Relaxed structures: amorphous Al38Hf33Si29 oxide

A learned potential made each cell by melting and quenching, and DFT then relaxed it at 0 K.

A cell of the glass, with its volume free (Al14Hf12O65Si10), relaxed in r2SCAN+rVV10:
101
Lattice="10.6769 0 0 0 10.6769 0 0 0 10.6769" pbc="T T T"
O 0.084 9.644 0.049
Al 3.425 3.271 0.165
Al 5.808 9.998 0.265
O 2.293 6.221 0.356
O 7.733 5.689 0.494
Al 8.296 4 0.618
Al 3.209 10.358 0.604
O 1.69 3.469 0.692
O 4.428 7.055 0.706
O 10.074 7.094 0.923
Si 0.977 1.961 0.954
O 6.577 8.67 1.022
O 2.193 0.946 1.076
O 2.346 8.879 1.055
Hf 0.748 5.439 1.405
Al 0.374 8.606 1.432
O 4.359 3.887 1.464
O 9.783 4.341 1.492
Si 2.879 7.38 1.524
O 4.687 10.584 1.67
O 7.87 2.822 1.857
O 0.031 1.874 2.236
O 1.381 7.157 2.349
Hf 5.868 7.388 2.253
O 9.973 9.214 2.69
O 6.193 5.285 2.828
O 6.818 0.498 2.942
Si 5.027 4.108 2.866
O 3.804 7.446 2.905
Si 7.176 2.061 3.077
O 0.988 4.529 3.245
Si 5.319 10.616 3.18
Hf 9.91 3.306 3.284
O 5.775 2.778 3.393
O 7.734 7.611 3.384
O 2.541 2.148 3.718
O 5.516 9.067 3.673
Si 9.193 8.406 3.801
O 2.51 9.917 3.944
O 3.87 4.579 3.964
O 8.335 2.133 4.228
Al 2.252 3.787 4.223
O 8.778 4.827 4.245
O 4.505 0.641 4.388
Si 2.835 0.757 4.449
Al 7.082 5.453 4.453
O 10.205 7.35 4.523
O 5.45 6.78 4.723
Hf 3.573 8.377 4.758
O 0.14 2.705 5.042
O 8.514 9.287 5.076
Al 9.452 6.055 5.349
Hf 6.741 8.259 5.364
O 6.088 4.425 5.478
Al 4.461 5.469 5.47
O 2.922 6.622 5.645
O 7.789 6.542 5.728
O 2.082 0.903 5.936
O 2.271 3.949 5.994
Hf 9.194 1.894 6.056
O 4.955 8.845 6.189
O 10.301 0.227 6.266
Al 1.374 2.49 6.536
O 2.443 8.991 6.481
O 10.327 5.705 6.822
O 7.788 0.636 6.948
Al 1.165 10.187 6.854
O 7.992 3.227 7.096
Hf 1.455 7.072 7.089
Al 6.296 4.162 7.234
O 4.571 5.05 7.217
Hf 8.985 9.597 7.241
O 7.301 8.485 7.322
O 0.053 8.584 7.267
O 10.538 2.825 7.517
Al 3.061 4.271 7.72
O 4.389 0.384 7.768
O 2.874 2.525 7.859
Hf 4.098 9.126 8.024
O 5.682 2.622 8.138
O 7.324 5.394 8.13
Hf 9.364 4.408 8.163
O 2.008 5.552 8.248
O 1.254 0.024 8.537
Si 4.232 1.797 8.486
Al 7.021 7.125 8.461
O 2.638 7.847 8.644
O 5.289 7.458 8.712
Hf 7.532 1.576 8.773
O 9.253 0.146 8.893
O 3.799 4.362 9.511
Hf 3.713 6.353 9.543
O 8.354 7.637 9.485
Si 0.063 0.131 9.654
O 8.349 3.188 9.718
O 9.928 5.463 9.746
O 4.302 9.686 10.037
O 6.677 0.519 10.084
O 4.001 1.778 10.09
O 0.118 1.63 10.299
Si 8.959 6.576 10.525

A cell of the glass, with its volume free (Al14Hf12O67Si11), relaxed in r2SCAN+rVV10:
104
Lattice="10.96 0 0 0 10.96 0 0 0 10.96" pbc="T T T"
O 1.611 3.901 0.211
O 8.727 8.179 0.538
Al 2.277 2.245 0.735
O 4.004 2.832 0.747
Hf 0.404 5.731 0.74
O 3.243 0.505 0.946
Al 8.74 1.718 0.924
Hf 10.825 9.283 0.932
O 5.422 10.052 0.901
Si 5.04 4.071 0.976
O 4.7 5.635 1.183
O 8.354 3.464 1.329
Hf 7.581 9.548 1.327
O 7.326 0.74 1.362
Hf 5.276 1.156 1.453
O 10.196 1.454 1.696
O 2.057 6.183 1.884
O 10.887 7.416 1.878
O 5.869 3.338 2.18
O 1.683 2.25 2.413
O 1.014 10.425 2.436
O 10.866 4.821 2.458
O 3.766 8.72 2.517
O 9.335 9.875 2.524
Hf 3.716 6.78 2.653
Al 7.476 3.784 2.776
O 6.981 8.514 2.842
Hf 3.034 10.474 2.855
Al 0.281 1.044 2.96
O 4.731 0.683 3.151
Al 0.885 3.601 3.266
O 7.878 5.363 3.393
Hf 0.523 6.611 3.61
O 7.745 2.594 4.014
O 4.244 5.524 4.131
Si 9.687 9.758 4.106
O 0.009 2.469 4.222
O 2.251 7.426 4.195
O 1.695 4.79 4.267
O 10.428 8.34 4.442
O 10.53 0.124 4.567
Al 7.103 8.603 4.556
O 2.654 0.184 4.721
Si 8.451 5.804 4.806
Si 3.125 4.869 5.13
O 10.052 5.972 5.061
O 5.547 9.099 5.073
O 8.419 9.671 5.13
O 7.888 7.193 5.441
Si 7.879 2.87 5.543
O 3.484 3.317 5.468
Al 10.684 1.547 5.653
O 7.939 4.57 5.837
Al 2.56 7.552 5.921
Hf 3.109 1.502 6.08
O 9.098 2.085 6.292
O 1.09 8.526 6.302
O 2.841 5.891 6.356
Si 4.971 9.402 6.514
O 1.176 1.631 6.641
O 6.685 2.689 6.645
Hf 9.908 7.874 6.552
O 3.519 8.769 6.69
O 4.757 0.09 6.825
Al 6.812 4.415 7.302
O 10.833 6.585 7.7
O 5.989 8.955 7.655
Si 1.378 9.319 7.725
O 5.73 5.586 7.839
O 10.672 9.466 7.9
O 3.605 1.793 8.114
O 8.332 10.689 8.181
Hf 8.119 1.779 8.303
O 8.625 7.892 8.331
Si 4.788 0.75 8.38
O 8.025 3.901 8.445
O 1.913 10.704 8.356
O 10.335 1.305 8.503
Al 1.122 1.765 8.509
O 1.441 3.498 8.524
Al 7.461 9.197 8.46
O 1.903 8.069 8.635
O 6.207 1.25 8.884
Si 0.711 7.058 8.995
Al 9.923 10.643 8.999
O 4.291 10.525 9.537
Si 2.14 4.358 9.649
O 3.672 4.784 9.605
Hf 5.268 6.009 9.697
O 1.377 5.824 9.781
O 7.286 6.233 10.116
Al 8.876 7.14 10.097
O 6.856 9.386 10.093
O 1.71 1.424 10.199
O 8.49 2.192 10.198
O 10.723 7.633 10.18
O 4.677 7.898 10.194
Al 2.48 10.787 10.27
Hf 8.055 4.276 10.439
Si 5.252 9.375 10.392
O 6.007 4.122 10.616
O 9.633 5.473 10.619
O 9.702 10.44 10.691
O 1.544 9.511 10.921

A cell of the glass, with its volume free (Al14Hf12O67Si11), relaxed in r2SCAN+rVV10:
104
Lattice="10.6756 0 0 0 10.6756 0 0 0 10.6756" pbc="T T T"
O 4.786 2.091 0.287
Al 10.067 6.762 0.337
O 4.384 4.599 0.383
Si 7.19 6.558 0.521
O 9.136 2.381 0.639
O 8.586 5.556 0.561
Hf 2.864 3.146 0.831
O 3.306 7.497 0.987
O 9.385 10.343 1.034
O 7.61 7.994 1.086
O 7.093 0.872 1.28
Al 8.444 3.909 1.308
O 6.741 3.581 1.745
Al 5.77 2.051 1.794
O 6.345 6.126 1.848
O 1.162 1.371 2.032
Al 5.194 4.802 1.975
O 10.3 7.157 2.024
Al 10.179 1.994 2.054
Si 8.296 0.065 2.212
O 1.848 4.156 2.176
O 4.33 3.266 2.515
O 9.774 3.734 2.54
Al 3.672 7.641 2.686
Al 6.904 8.093 2.738
O 5.213 8.605 2.667
O 0.704 9.469 2.661
O 3.164 10.139 2.691
Si 1.675 0.053 2.888
O 9.088 1.144 3.098
O 1.973 7.092 3.143
Si 0.556 7.914 3.097
O 7.601 9.658 3.132
O 5.202 1.16 3.222
O 4.233 5.893 3.154
Al 4.781 10.137 3.415
Hf 2.227 5.121 3.807
Al 4.38 2.522 4.16
Si 9.989 4.05 4.159
O 1.664 0.595 4.424
O 0.368 5.227 4.373
O 6.983 7.39 4.465
O 2.584 3.062 4.721
O 8.513 4.236 4.704
O 3.799 7.883 4.704
O 0.213 8.055 4.684
O 0.011 2.7 4.773
O 5.266 3.999 4.821
Hf 4.966 6.258 5.137
Si 1.384 1.974 5.205
O 4.985 10.032 5.165
O 6.913 1.602 5.346
O 3.276 5.396 5.691
O 4.351 1.859 5.83
Hf 7.029 3.604 5.844
Si 7.748 6.898 5.847
O 9.306 6.625 5.954
O 9.835 0.293 6.056
O 6.702 5.649 6.113
Al 5.555 0.64 6.238
Si 0.562 7.997 6.246
Al 8.323 0.968 6.251
Hf 3.806 8.953 6.427
O 1.758 9.193 6.455
Hf 3.765 3.633 6.745
O 1.464 1.448 6.76
O 4.972 7.447 7.034
O 8.383 2.554 7.141
O 0.911 6.621 7.08
Al 0.463 10.496 7.06
O 7.072 10.602 7.095
O 1.829 3.912 7.402
O 7.628 7.571 7.379
O 10.271 8.74 7.385
O 5.827 3.527 7.456
O 4.425 10.546 7.585
Hf 9.598 6.757 8.049
O 8.673 4.977 8.094
O 4.043 5.015 8.362
Al 6.167 7.41 8.391
O 3.793 2.467 8.526
Si 8.739 3.434 8.482
Hf 2.025 5.6 8.639
Hf 1.365 2.354 8.736
Si 6.996 10.3 8.699
O 0.547 0.254 8.783
O 10.168 2.915 8.963
O 2.825 7.404 9.042
O 6.295 8.963 9.151
O 8.458 0.101 9.312
O 6.209 0.874 9.413
Hf 5.268 3.775 9.392
Hf 4.121 0.659 9.526
O 7.502 3.133 9.594
O 0.225 6.024 9.606
O 6.452 6.262 9.752
O 9.27 7.886 9.79
O 1.919 4.014 9.978
Hf 10.193 9.688 10.032
O 3.486 9.656 10.196
O 2.338 1.499 10.331
Al 7.82 1.472 10.39
Si 2.688 8.27 10.418
O 1.073 8.595 10.621

A cell of the glass, with its volume free (Al14Hf12O65Si10), relaxed in r2SCAN+rVV10:
101
Lattice="10.7586 0 0 0 10.7586 0 0 0 10.7586" pbc="T T T"
O 1.629 3.587 0.354
O 3.597 1.29 0.453
Hf 8.488 8.42 0.512
O 5.671 3.789 0.721
O 8.761 4.443 0.705
O 6.545 9.084 0.968
Hf 5.056 10.685 1.173
O 2.833 5.844 1.275
O 3.302 9.409 1.34
O 9.527 9.837 1.307
O 6.304 1.378 1.435
Hf 1.432 1.753 1.357
O 9.931 1.549 1.798
Si 6.012 2.865 1.989
Al 1.586 4.69 1.974
O 8.702 7.314 2.169
O 0.092 5.563 2.273
Hf 9.515 3.784 2.386
O 5.516 5.939 2.434
Si 9.506 0.137 2.508
O 0.71 3.236 2.583
Al 3.833 5.924 2.748
O 2.608 1.536 2.847
O 7.437 3.098 2.779
Al 3.462 9.112 3.064
O 5.016 9.969 3.11
O 4.971 2.903 3.2
Hf 7.155 6.507 3.248
O 8.017 0.121 3.291
Al 10.08 6.82 3.26
O 2.865 4.526 3.353
O 0.532 8.067 3.375
Al 3.324 2.835 3.738
O 8.77 5.209 3.653
O 3.569 7.44 3.69
O 10.581 10.572 3.682
Al 7.585 1.742 3.929
O 2.331 9.83 4.126
O 6.982 8.245 4.236
Si 0.796 9.389 4.235
Al 6.419 9.96 4.173
O 9.168 2.394 4.355
O 6.264 0.96 4.807
O 9.446 7.158 5.014
O 6.901 5.806 5.12
O 10.642 4.4 5.236
O 3.385 2.298 5.498
Al 3.317 7.291 5.466
Si 10.046 2.861 5.615
O 1.909 6.32 5.586
O 5.585 9.424 5.694
Al 5 1.612 5.911
O 0.54 1.98 5.922
Hf 8.712 5.395 5.878
O 0.572 9.119 5.876
Si 0.887 5.319 6.234
O 4.762 6.731 6.165
Hf 6.523 7.493 6.234
Al 10.132 7.944 6.544
O 3.173 8.823 6.523
O 6.016 2.849 6.559
Al 2.042 2.326 6.748
O 8.838 3.334 6.685
O 10.464 6.163 6.962
O 8.697 8.948 6.998
Si 4.607 9.545 6.965
O 1.571 4.157 7.121
O 4.444 0.404 7.204
O 7.813 6.326 7.433
Al 1.702 9.392 7.432
O 1.408 0.389 7.653
O 7.753 0.615 7.806
Hf 7.247 2.512 7.921
O 5.534 8.59 7.918
O 0.593 8.142 8.124
Si 8.525 10.003 8.229
O 2.613 2.467 8.441
O 10.611 2.228 8.835
Si 0.399 0.73 8.937
O 2.847 9.629 8.926
O 9.963 10.405 8.885
O 10.034 4.651 8.988
O 5.378 2.235 9.197
Hf 1.038 3.842 9.168
O 6.912 4.144 9.185
Hf 3.528 0.871 9.292
O 7.759 9.251 9.438
O 1.585 5.968 9.482
O 4.211 4.731 9.582
Si 0.561 7.319 9.568
Hf 8.456 5.427 9.798
Si 5.428 3.727 9.882
Hf 5.856 8.342 9.904
O 9.753 7.138 10.034
O 5.024 10.232 9.977
O 3.999 7.513 10.202
O 1.324 0.643 10.282
Al 3.222 5.944 10.331
O 7.14 6.878 10.436
Al 2.809 8.84 10.522
O 1.233 8.206 10.702

A cell of the glass, with its volume free (Al14Hf12O67Si11), relaxed in r2SCAN+rVV10:
104
Lattice="10.6108 0 0 0 10.6108 0 0 0 10.6108" pbc="T T T"
O 6.877 4.712 0.011
Al 3.241 8.477 0.011
O 9.383 10.109 0.108
O 9.389 3.506 0.281
O 6.174 9.649 0.34
O 8.307 6.902 0.637
O 5.693 7.055 0.692
O 3.628 4.599 0.819
Hf 5.522 3.276 0.946
O 0.266 6.57 0.875
O 2.951 7.07 0.912
Si 0.031 2.874 1.027
O 1.008 10.069 1.062
Si 2.434 0.265 1.18
Al 1.974 5.501 1.173
O 3.61 9.69 1.349
O 5.235 1.448 1.735
Si 9.486 6.787 1.69
Al 5.271 10.313 1.734
O 7.781 0.427 1.778
O 0.835 4.058 1.952
O 10.362 1.772 2.221
Hf 4.471 6.377 2.208
O 2.504 1.373 2.314
Hf 9.703 10.369 2.26
O 7.176 2.971 2.533
O 5.543 4.752 2.459
O 9.522 8.12 2.647
O 9.252 5.504 2.725
O 2.547 5.748 2.97
Al 0.004 4.609 3.452
O 5.559 10.13 3.486
Hf 7.007 1.243 3.565
O 7.196 6.541 3.691
Hf 7.09 4.491 3.833
O 0.551 10.508 3.75
Hf 1.469 1.672 3.917
O 4.724 7.369 3.881
O 8.625 0.084 4.006
O 2.063 8.042 4.31
O 0.444 6.035 4.387
Si 2.05 6.464 4.351
O 2.877 2.96 4.579
O 10.533 3.266 4.596
Hf 9.085 7.08 4.56
O 5.143 1.643 4.74
Al 4.447 10.587 4.822
O 2.687 0.125 4.901
O 7.97 2.708 4.894
Al 6.131 7.327 4.905
O 5.423 4.237 5.026
Al 1.277 9.426 4.964
Si 4.35 2.996 5.195
O 8.537 5.171 5.248
O 7.542 8.358 5.306
O 10.087 8.788 5.255
O 2.746 5.683 5.612
Al 8.513 9.835 5.552
Si 9.334 2.977 5.768
O 7.211 0.339 6.071
O 10.103 1.605 6.382
O 6.154 6.265 6.38
O 4.862 9.986 6.5
O 4.337 3.181 6.816
O 9.424 7.021 6.789
O 1.324 9.259 6.795
O 3.574 7.708 6.902
Al 5.278 4.778 7.01
Si 2.829 6.318 7.121
O 9.101 3.748 7.189
Hf 8.034 5.67 7.205
Al 10.366 8.468 7.168
Si 6.196 0.042 7.28
O 9.318 9.962 7.264
O 1.339 6.448 7.728
Si 9.806 0.809 7.768
Hf 3.091 9.422 7.768
O 2.956 0.847 7.993
O 6.69 4.269 7.954
O 5.695 1.277 8.139
O 3.82 5.367 8.068
Al 4.198 2.168 8.272
O 6.861 9.715 8.482
O 0.529 0.552 8.746
O 8.696 1.474 8.741
O 2.414 3.008 8.678
O 9.048 5.374 9.02
O 10.309 8.239 9.006
O 6.892 7.012 9.092
Si 1.87 1.584 9.264
Hf 8.12 3.47 9.306
Hf 0.153 6.285 9.335
O 4.353 8.649 9.279
Al 6.045 8.518 9.53
O 1.987 9.026 9.527
Al 3.221 4.34 9.623
O 4.635 3.197 9.668
O 1.657 5.151 10.03
Al 0.34 9.618 9.981
Hf 7.597 0.364 10.316
O 2.882 0.843 10.357
O 6.986 2.227 10.441
O 0.934 2.22 10.512
Si 6.954 6.312 10.574

A cell of the glass, with its volume free (Al14Hf12O65Si10), relaxed in r2SCAN+rVV10:
101
Lattice="10.97 0 0 0 10.97 0 0 0 10.97" pbc="T T T"
Al 1.482 2.987 0.209
Al 2.262 0.029 0.316
O 0.928 1.371 0.338
O 9.632 3.535 0.507
O 8.682 6.966 0.576
O 3.443 9.736 0.874
O 7.229 2.51 0.967
O 0.526 5.724 0.982
Al 10.33 7.064 1.127
O 4.747 4.62 1.292
O 5.23 7.262 1.526
O 9.259 1.196 1.617
Si 8.739 2.794 1.6
O 5.832 9.78 1.647
Hf 7.167 0.347 1.814
O 5.193 1.184 1.846
O 1.885 3.663 1.775
Hf 3.952 2.777 1.925
O 2.724 0.805 2.037
Hf 7.249 7.961 2.058
Al 4.297 10.607 2.219
Si 1.352 5.149 2.3
O 8.439 9.665 2.334
Al 4.317 6.03 2.371
O 2.614 6.081 2.576
O 10.472 7.746 2.749
O 8.744 3.427 3.029
O 8.169 6.55 3.152
O 0.265 5.09 3.478
O 0.616 10.337 3.548
O 7.209 1.042 3.619
Al 2.115 0.234 3.659
O 3.924 3.477 3.668
O 6.396 8.394 3.809
Hf 9.865 9.515 3.835
O 4.915 6.137 4.045
O 3.742 10.408 3.972
Hf 9.826 6.298 4.206
O 1.971 1.564 4.716
Al 8.8 3.085 4.702
O 6.396 4.048 4.821
Al 4.708 4.463 4.818
Si 5.691 7.41 4.852
Si 7.437 0.554 5.149
O 8.848 10.695 5.107
O 10.344 2.392 5.172
O 8.737 4.783 5.318
O 9.667 8.108 5.341
Al 4.575 10.016 5.595
Si 0.889 2.106 5.726
O 6.838 6.627 5.736
O 4.696 8.277 5.733
O 6.121 10.845 5.733
Si 7.186 5.049 5.771
O 7.951 1.982 5.89
O 10.767 6.088 6.144
O 1.417 3.554 6.332
O 4.149 4.711 6.375
O 0.485 1.061 6.928
O 3.733 10.394 7.118
Hf 9.57 1.521 7.245
Al 0.32 4.781 7.167
Al 2.903 4.05 7.269
O 7.003 4.655 7.306
Hf 9.845 7.471 7.305
O 10.006 3.567 7.564
O 8.439 10.947 7.854
O 1.868 5.307 8.009
O 3.284 2.649 8.203
O 0.179 8.639 8.202
O 8.227 7.872 8.548
Si 3.903 10.01 8.642
O 10.415 5.856 8.667
Si 6.868 4.326 8.829
O 7.729 2.933 9.096
Hf 7.573 9.817 9.164
O 5.507 9.878 9.156
O 9.962 1.786 9.332
O 3.398 8.675 9.398
Si 3.839 1.898 9.464
Hf 9.675 3.986 9.516
O 5.444 4.184 9.512
O 3.191 0.331 9.595
O 7.957 5.278 9.621
O 5.375 1.581 9.68
Si 0.034 9.014 9.764
Hf 1.36 5.97 9.861
O 0.765 4.012 9.991
O 5.781 6.727 10.046
Al 7.605 6.998 10.086
O 9.546 9.684 10.088
Al 6.914 1.929 10.279
O 3.157 5.943 10.514
O 0.875 10.172 10.49
O 7.722 0.381 10.6
Al 4.793 5.368 10.605
O 0.276 7.678 10.632
Hf 10.103 0.579 10.826
O 3.211 2.604 10.824
O 7.043 8.622 10.842
Hf 4.918 8.535 10.867
